Relaxed structures from a DFT study of the gas-phase protolysis Ni(CH2CHCH2)Cp + HCl → Ni(CH2CHCH2)Cl + CpH

They can include metastable forms and fragments. Learned potentials proposed many of the starting structures.

The products' complex (8 C, 1 Cl, 11 H and 1 Ni atoms, singlet), relaxed in ωB97X-D3(BJ):
21
pbc="F F F"
Ni -0.23 0.788 0.854
C 1.605 0.288 0.245
H 1.885 -0.42 1.037
H 1.791 -0.04 -0.78
C 1.549 1.662 0.547
H 1.566 2.4 -0.263
C 1.035 2.016 1.804
H 1.24 1.391 2.681
H 0.719 3.04 2.01
C -0.842 -0.388 -1.992
H -0.868 0.225 -2.895
C -0.207 -1.566 -1.839
H 0.394 -2.079 -2.594
C -0.421 -2.088 -0.445
H -1.001 -3.03 -0.463
C -1.249 -1.009 0.208
H -1.78 -1.131 1.154
C -1.52 -0.037 -0.728
H -2.255 0.761 -0.613
Cl -1.93 1.534 1.993
H 0.521 -2.319 0.08
